Relaxed structures from a DFT study of these cases:
- MoOCl4 adsorbed on a full inhibitor layer of aniline (bound by aniline + OH* → C6H6N* + H2O; 4.5 per nm²), less one molecule per cell, on amorphous Al2O3 with 7.2 OH per nm²
- the reaction [C6H6N]* + MoOCl4 → Cl* + [C6H6N]MoOCl3 at a full inhibitor layer of aniline (bound by aniline + OH* → C6H6N* + H2O; 4.5 per nm²), less one molecule per cell, on amorphous Al2O3 with 7.2 OH per nm²
- the reaction [C6H6N]* + MoOCl4 → Cl* + [C6H6N]MoOCl3 at a full inhibitor layer of aniline (bound by aniline + OH* → C6H6N* + H2O; 4.5 per nm²) on amorphous Al2O3 with 7.2 OH per nm²
- the reaction O-H* + MoOCl4 → O-MoOCl3* + HCl at a full inhibitor layer of aniline (bound by aniline + OH* → C6H6N* + H2O; 4.5 per nm²), less one molecule per cell, on amorphous Al2O3 with 7.2 OH per nm²
- the reaction O-H* + MoOCl4 → O-MoOCl3* + HCl at a full inhibitor layer of aniline (bound by aniline + OH* → C6H6N* + H2O; 4.5 per nm²) on amorphous Al2O3 with 7.2 OH per nm²
- MoOCl4 adsorbed on a full inhibitor layer of aniline (bound by aniline + OH* → C6H6N* + H2O; 4.5 per nm²) on amorphous Al2O3 with 7.2 OH per nm²

They can include metastable forms and reference structures, such as a clean host or a free molecule. Learned potentials proposed many of the starting structures, and made any amorphous part.

A slab (Al36C24Cl3H33MoN4O58), relaxed in r2SCAN+rVV10 with the first 52 atoms held:
159
Lattice="10.3634 0 0 -0.0736 10.699 0 0 0 30" pbc="T T F"
H 0.559 4.656 6
H 9.607 0.713 6.199
H 5.632 10.403 6.731
O 0.467 5.129 6.829
O 9.748 10.666 6.761
H 9.216 6.821 7.071
O 5.081 10.394 7.52
H 5.85 3.325 7.611
H 1.074 0.032 7.696
O 8.667 6.339 7.703
O 9.895 2.857 7.856
O 7.309 9.059 7.923
O 7.394 1.112 8.008
O 5.21 2.731 8.013
O 2.407 3.369 8.13
Al 9.449 4.684 8.081
Al 1.776 5.05 8.104
O 2.843 6.349 8.106
Al 8.641 10.293 8.097
O 1.708 0.529 8.281
Al 1.059 2.227 8.485
Al 5.694 1.061 8.626
O 7.882 4.029 8.639
O 9.609 8.793 8.656
Al 8.473 2.212 8.85
Al 5.698 9.097 8.78
Al 8.071 7.672 8.858
O 3.776 9.044 9.201
Al 3.864 3.176 9.336
O 0.419 4.942 9.326
O 9.387 0.712 9.424
Al 3.141 7.388 9.432
O 4.031 1.361 9.509
O 6.329 7.542 9.528
Al 2.936 10.63 9.5
O 5.972 10.427 9.972
Al 6.879 4.149 10.114
O 0.801 2.328 10.245
O 5.134 4.168 10.174
Al 10.305 8.272 10.16
O 1.593 7.613 10.329
O 9.011 7.104 10.36
O 7.605 2.534 10.503
O 2.728 4.054 10.619
Al 0.226 0.58 10.739
O 4.096 6.629 10.674
Al 0.954 4.024 10.781
O 1.936 10.629 10.955
O 7.274 5.504 11.122
Al 5.875 6.843 11.183
O 9.971 9.604 11.252
Al 4.009 4.947 11.604
Al 8.906 5.928 11.709
Al 5.898 10.131 11.66
O 10.06 4.526 11.963
Al 8.06 1.817 12.088
Al 2.026 7.307 12.061
O 9.772 1.286 12.248
O 6.397 8.457 12.213
O 2.478 5.656 12.519
O 6.953 0.543 12.591
O 4.456 10.61 12.595
O 5.211 5.988 12.661
O 0.279 7.394 12.656
Al 2.6 10.318 12.679
O 4.495 3.583 12.757
O 2.833 8.589 12.797
Al 10.084 9.098 12.872
O 7.719 3.172 13.167
O 2.317 1.332 13.362
O 8.605 5.889 13.522
O 0.867 10.129 13.641
Al 6.06 3.444 13.689
Al 0.379 1.143 13.793
Al 3.585 2.445 13.77
Al 9.606 4.265 13.818
Al 7.094 8.506 13.901
O 8.85 8.539 13.958
Al 5.505 0.289 14.076
Al 2.204 5.25 14.17
O 5.256 1.996 14.408
O 0.177 2.828 14.438
Al 5.079 6.176 14.377
Al 9.973 7.011 14.418
O 0.535 5.462 14.544
O 2.548 3.606 14.648
H 1.609 3.209 14.74
O 6.472 7.162 14.846
H 1.252 8.855 14.759
O 6.725 9.987 14.849
O 6.054 4.745 14.898
O 9.379 0.813 15.04
Al 7.648 5.643 15.123
O 3.383 6.251 15.062
O 1.086 7.994 15.213
O 4.13 10.399 15.233
O 8.648 4.143 15.427
Al 9.25 2.499 15.837
O 8.906 6.723 15.931
Al 8.028 10.644 15.892
H 6.757 2.015 15.961
Al 2.361 7.24 16.22
H 8.709 7.585 16.357
N 7.49 1.664 16.581
H 0.427 6.073 16.895
Cl 3.676 2.131 16.966
N 8.809 9.439 17.049
H 9.817 9.583 17.043
Mo 3.917 10.571 17.038
H 6.336 3.988 17.12
Cl 4.127 7.99 17.232
H 1.591 4.043 17.393
N 1.227 6.452 17.4
N 10.072 2.172 17.524
H 6.572 8.177 17.489
Cl 1.754 10.146 17.801
H 9.52 1.394 17.881
C 7.159 2.163 17.887
C 6.602 3.438 18.015
O 5.231 10.551 18.08
C 1.55 3.512 18.335
C 8.401 8.919 18.289
H 9.513 5.249 18.435
C 7.162 8.285 18.39
C 0.56 2.512 18.506
C 0.979 6.358 18.74
H 7.805 0.42 18.97
C 7.433 1.434 19.042
H 3.239 4.522 19.162
C 10.204 5.635 19.179
C 2.465 3.786 19.34
C 6.357 3.979 19.269
H 5.935 4.975 19.344
H 2.677 7.508 19.417
C 9.191 9.016 19.443
H 10.175 9.465 19.384
C 6.689 7.83 19.612
C 1.825 6.914 19.72
H 5.706 7.375 19.666
C 0.505 1.849 19.767
H 10.111 1.089 19.92
C 7.188 1.98 20.295
C 6.657 3.257 20.419
C 9.972 5.415 20.524
C 2.389 3.136 20.556
C 8.719 8.547 20.661
C 1.389 2.166 20.762
H 9.101 4.843 20.821
C 7.46 7.964 20.761
C 1.584 6.679 21.059
H 7.405 1.387 21.177
H 3.1 3.36 21.341
H 6.468 3.682 21.398
C 0.492 5.91 21.476
H 9.35 8.63 21.538
H 1.326 1.655 21.716
H 7.093 7.608 21.715
H 2.258 7.098 21.798
H 0.324 5.727 22.53

A slab (Al36C18ClH28N3O57), relaxed in r2SCAN+rVV10 with the first 52 atoms held:
143
Lattice="10.3634 0 0 -0.0736 10.699 0 0 0 30" pbc="T T F"
H 0.559 4.656 6
H 9.607 0.713 6.199
H 5.632 10.403 6.731
O 0.467 5.129 6.829
O 9.748 10.666 6.761
H 9.216 6.821 7.071
O 5.081 10.394 7.52
H 5.85 3.325 7.611
H 1.074 0.032 7.696
O 8.667 6.339 7.703
O 9.895 2.857 7.856
O 7.309 9.059 7.923
O 7.394 1.112 8.008
O 5.21 2.731 8.013
O 2.407 3.369 8.13
Al 9.449 4.684 8.081
Al 1.776 5.05 8.104
O 2.843 6.349 8.106
Al 8.641 10.293 8.097
O 1.708 0.529 8.281
Al 1.059 2.227 8.485
Al 5.694 1.061 8.626
O 7.882 4.029 8.639
O 9.609 8.793 8.656
Al 8.473 2.212 8.85
Al 5.698 9.097 8.78
Al 8.071 7.672 8.858
O 3.776 9.044 9.201
Al 3.864 3.176 9.336
O 0.419 4.942 9.326
O 9.387 0.712 9.424
Al 3.141 7.388 9.432
O 4.031 1.361 9.509
O 6.329 7.542 9.528
Al 2.936 10.63 9.5
O 5.972 10.427 9.972
Al 6.879 4.149 10.114
O 0.801 2.328 10.245
O 5.134 4.168 10.174
Al 10.305 8.272 10.16
O 1.593 7.613 10.329
O 9.011 7.104 10.36
O 7.605 2.534 10.503
O 2.728 4.054 10.619
Al 0.226 0.58 10.739
O 4.096 6.629 10.674
Al 0.954 4.024 10.781
O 1.936 10.629 10.955
O 7.274 5.504 11.122
Al 5.875 6.843 11.183
O 9.971 9.604 11.252
Al 4.009 4.947 11.604
Al 5.874 10.101 11.633
Al 8.898 5.931 11.702
O 10.056 4.54 11.946
Al 8.009 1.806 12.084
Al 1.995 7.275 12.091
O 9.735 1.32 12.222
O 6.372 8.447 12.206
O 4.382 10.534 12.495
O 6.871 0.539 12.576
O 2.498 5.663 12.579
O 5.237 5.962 12.628
O 0.268 7.405 12.64
O 4.502 3.545 12.731
Al 2.544 10.397 12.679
Al 10.103 9.107 12.895
O 2.71 8.558 13.085
O 7.616 3.114 13.162
O 2.334 1.396 13.364
O 8.616 5.899 13.51
O 0.858 10.231 13.545
Al 0.385 1.207 13.733
Al 5.998 3.374 13.715
Al 3.508 2.58 13.833
Al 9.7 4.348 13.807
Al 7.088 8.509 13.89
O 8.832 8.575 13.949
Al 5.417 0.236 13.996
O 0.349 2.92 14.305
Al 2.286 5.367 14.325
Al 5.129 6.165 14.337
Al 9.952 7.015 14.445
O 5.114 1.913 14.471
O 0.563 5.5 14.516
H 1.275 3.251 14.639
O 2.678 3.755 14.793
O 6.507 7.143 14.807
O 6.691 10.014 14.803
O 6.041 4.711 14.897
O 3.495 6.61 14.895
O 4.08 9.856 14.925
O 9.388 0.974 14.98
Al 2.828 8.359 14.979
Al 7.64 5.601 15.092
O 0.963 8.019 15.156
O 8.664 4.103 15.326
Al 8.122 0.002 15.749
H 6.755 2.053 15.915
Al 9.147 2.53 15.948
O 8.882 6.658 15.924
H 4.328 9.863 15.861
H 0.791 8.257 16.077
N 7.465 1.661 16.534
H 8.624 7.403 16.486
N 2.849 8.73 16.842
H 1.903 6.189 16.933
H 4.887 2.082 17.03
H 6.105 8.949 17.028
N 8.705 9.576 17.013
H 3.019 9.688 17.128
H 9.658 9.766 17.305
Cl 0.205 2.539 17.538
C 6.816 1.539 17.813
C 5.437 1.742 17.902
C 1.904 6.716 17.878
C 6.665 8.541 17.862
C 2.373 8.041 17.951
C 8.037 8.813 17.977
H 4.954 7.554 18.682
C 6.017 7.741 18.793
H 8.598 1.009 18.886
C 7.527 1.15 18.945
H 1.087 5.036 18.905
C 1.448 6.052 19.009
C 4.773 1.522 19.102
C 8.735 8.25 19.054
H 3.704 1.696 19.157
H 9.802 8.429 19.151
C 2.348 8.661 19.216
H 2.719 9.679 19.306
C 6.718 7.19 19.86
C 8.08 7.452 19.979
C 6.852 0.921 20.137
C 5.476 1.097 20.222
C 1.443 6.676 20.251
C 1.901 7.987 20.341
H 6.21 6.565 20.583
H 8.648 7.023 20.797
H 7.412 0.594 21.004
H 1.091 6.151 21.13
H 4.959 0.909 21.155
H 1.908 8.496 21.299

A molecule (C6Cl3H6MoNO), relaxed in r2SCAN+rVV10:
18
C6Cl3H6MoNO
N -0.815 1.034 -0.453
C 0.252 0.296 0
C 1.53 0.891 0.034
C 2.623 0.172 0.472
C 2.47 -1.15 0.887
C 1.21 -1.741 0.866
C 0.104 -1.034 0.434
H -0.568 2.005 -0.611
H 1.642 1.918 -0.295
H 3.599 0.639 0.492
H 3.328 -1.712 1.233
H 1.088 -2.763 1.201
H -0.874 -1.493 0.443
Mo -2.686 0.54 -0.883
O -2.41 -0.997 -1.438
Cl -3.134 0.293 1.352
Cl -2.418 2.276 -2.431
Cl -4.941 0.827 -1.304
